Relaxed surfaces of Ga5NO6 (P63mc)

Miller indices refer to the conventional cell with roughly a = 5.9 Å, c = 9.7 Å. A slab's termination, or an adsorbate's site, needn't be the most stable one. Unless it was free, the lattice is the bulk crystal's, which may come from another functional.

A (10-10) slab (20 Ga, 4 N and 24 O atoms), relaxed in r2SCAN+rVV10:
48
Lattice="5.9798 0 0 0 9.6341 0 0 0 24.3428" pbc="T T F"
O 0.87 7.524 7.116
O 0.056 1.912 7.284
O 2.705 4.859 7.772
Ga 2.109 6.504 7.83
Ga 0.114 8.572 8.399
Ga 4.72 1.838 8.534
Ga 1.321 1.894 8.598
O 4.525 9.543 8.635
O 1.499 0.049 8.907
N 3.043 2.359 9.305
Ga 2.956 4.254 9.474
N 2.884 7.157 9.53
Ga 3.042 9.026 9.648
O 5.971 2.421 9.825
O 5.94 7.266 9.761
O 4.483 4.738 10.438
O 1.44 4.774 10.501
Ga 4.412 6.561 10.494
Ga 1.453 6.604 10.661
Ga 3.095 1.873 11.197
Ga 5.977 3.62 11.289
O 3.086 0.01 11.394
O 1.561 2.51 12.03
O 4.576 2.451 12.144
O 4.393 7.268 12.199
O 1.429 7.327 12.313
O 5.884 4.827 12.949
Ga 5.875 6.69 13.145
Ga 2.993 8.437 13.054
Ga 1.537 1.787 13.682
Ga 4.557 1.744 13.849
O 1.55 9.591 13.841
O 4.487 9.555 13.905
O 2.998 7.238 14.517
O 3.03 2.448 14.581
Ga 5.927 4.209 14.694
N 0.106 2.34 14.813
Ga 0.034 9.071 14.869
N 5.927 7.176 15.038
O 1.491 4.866 15.436
O 4.445 4.725 15.707
Ga 1.669 6.711 15.745
Ga 4.25 6.655 15.809
Ga 2.876 3.755 15.943
Ga 0.881 1.687 16.512
O 0.284 0.042 16.571
O 2.934 6.729 17.059
O 2.12 2.707 17.227

A (10-10) slab (20 Ga, 4 N and 24 O atoms), relaxed in r2SCAN+rVV10 with the first 19 atoms held:
48
Lattice="5.9798 0 0 0 9.6341 0 0 0 23.4674" pbc="T T F"
N 2.99 2.357 10.422
Ga 2.99 4.234 10.422
N 2.99 7.174 10.422
O 0 7.278 10.377
Ga 2.99 9.051 10.422
O 0 2.461 10.468
O 1.438 4.775 11.319
O 4.542 4.775 11.319
Ga 1.45 6.629 11.312
Ga 4.53 6.629 11.312
Ga 0 3.608 12.149
Ga 2.99 1.812 12.201
O 2.99 9.592 12.215
O 1.456 2.461 12.989
O 4.524 2.461 12.989
O 1.534 7.278 13.034
O 4.446 7.278 13.034
O 0 4.775 13.809
Ga 0 6.629 13.823
O 0 9.24 6.892
Ga 0 1.27 7.145
Ga 2.99 3.235 7.694
O 1.431 2.31 7.753
O 4.548 2.31 7.753
O 1.414 7 7.774
O 4.566 7 7.774
Ga 0 7.932 8.374
Ga 2.99 6.769 8.474
O 2.99 4.724 8.628
O 1.469 9.556 9.51
O 4.511 9.556 9.51
Ga 1.417 1.684 9.664
Ga 4.563 1.684 9.664
Ga 2.99 8.453 13.753
O 1.623 9.564 14.653
O 4.356 9.564 14.653
Ga 1.54 1.878 14.753
Ga 4.44 1.878 14.753
Ga 0 9.146 15.297
O 2.99 2.499 15.546
O 2.99 7.096 15.623
N 0 7.259 15.702
N 0 1.943 15.814
Ga 1.512 6.223 16.138
Ga 4.468 6.223 16.138
Ga 0 3.676 16.452
O 1.429 4.68 16.928
O 4.551 4.68 16.928

A (11-22) slab (50 Ga, 10 N and 60 O atoms), relaxed in r2SCAN+rVV10 with the first 42 atoms held:
120
Lattice="10.3574 0 0 0 11.3391 0 0 0 26.6856" pbc="T T F"
Ga 1.779 2.479 11.807
Ga 3.4 8.148 11.807
O 4.282 0.145 12.051
O 9.461 0.084 12.148
N 0 2.942 12.095
O 5.224 3.03 12.149
O 0.896 5.815 12.051
O 6.075 5.754 12.148
N 5.179 8.611 12.095
O 10.312 8.699 12.149
Ga 6.905 4.005 12.755
Ga 8.631 9.675 12.755
Ga 4.289 1.714 13.039
Ga 0.889 7.384 13.039
Ga 9.468 1.667 13.116
Ga 0 4.537 13.085
Ga 6.068 7.336 13.116
Ga 5.179 10.206 13.085
O 7.745 2.262 13.386
O 8.565 4.996 13.37
O 7.791 7.932 13.386
O 6.971 10.665 13.37
O 2.567 2.221 13.453
O 2.612 7.89 13.453
Ga 6.957 0.902 14.348
Ga 8.579 6.572 14.348
N 5.179 1.365 14.635
O 6.075 4.238 14.591
N 0 7.034 14.635
O 9.461 9.907 14.591
O 0.045 1.453 14.69
O 0.896 4.177 14.689
O 5.133 7.123 14.69
O 4.282 9.847 14.689
Ga 1.726 2.428 15.295
Ga 3.452 8.098 15.295
Ga 9.468 0.138 15.579
Ga 5.179 2.96 15.625
Ga 6.068 5.807 15.579
Ga 0 8.629 15.625
Ga 4.289 0.09 15.656
Ga 0.889 5.759 15.656
O 10.099 0.42 7.089
O 5.055 0.819 7.078
O 5.437 6.089 7.089
O 0.124 6.488 7.077
O 3.399 3.368 7.425
O 1.779 9.037 7.425
Ga 3.602 1.64 7.807
Ga 4.191 4.96 7.828
Ga 1.577 7.309 7.807
Ga 0.987 10.63 7.828
Ga 8.965 1.402 8.092
Ga 6.57 7.072 8.092
O 8.252 3.089 8.309
O 7.284 8.759 8.309
Ga 5.819 0.187 8.534
O 2.467 0.274 8.499
O 2.712 5.944 8.499
Ga 9.717 5.857 8.534
O 7.635 0.183 8.75
O 7.901 5.853 8.75
Ga 7.113 4.187 9.202
Ga 8.423 9.856 9.203
N 5.262 4.465 9.455
N 10.274 10.135 9.455
O 4.438 1.477 9.649
O 0.17 4.617 9.632
O 0.74 7.147 9.649
O 5.009 10.287 9.632
O 9.909 1.676 9.694
O 5.627 7.346 9.694
Ga 1.831 5.503 10.237
Ga 3.347 11.173 10.237
Ga 4.432 3.122 10.426
Ga 9.469 3.303 10.387
Ga 0.747 8.792 10.426
Ga 6.067 8.972 10.387
Ga 0.161 0.252 10.623
Ga 5.018 5.921 10.623
O 2.676 3.715 10.781
O 2.503 9.385 10.781
O 7.755 3.783 10.964
O 7.781 9.452 10.964
O 1.861 0.756 11.132
O 3.318 6.425 11.132
O 2.578 0.685 16.006
O 7.76 0.667 16.021
O 3.449 3.439 16.001
O 7.777 6.336 16.021
O 2.6 6.354 16.006
O 1.73 9.109 16.001
O 0.962 2.719 17.028
Ga 3.322 4.979 17.01
O 4.216 8.388 17.028
Ga 1.857 10.648 17.009
O 6.082 2.738 17.268
O 10.258 5.527 17.318
O 9.455 8.407 17.268
O 5.278 11.197 17.318
N 5.199 5.52 17.384
N 10.337 11.189 17.384
Ga 6.721 0.978 17.542
Ga 8.815 6.647 17.542
Ga 0.056 1.573 18.112
Ga 5.125 7.243 18.112
Ga 0.78 4.145 18.318
Ga 4.399 9.814 18.318
Ga 6.087 4.228 18.368
Ga 9.449 9.896 18.368
O 2.435 4.783 18.571
O 2.744 10.452 18.571
O 7.91 1.07 18.892
O 7.626 6.739 18.892
N 10.106 2.913 19.368
N 5.431 8.583 19.369
Ga 8.317 2.726 19.562
Ga 7.219 8.395 19.564
O 6.961 3.854 19.84
O 8.577 9.521 19.841
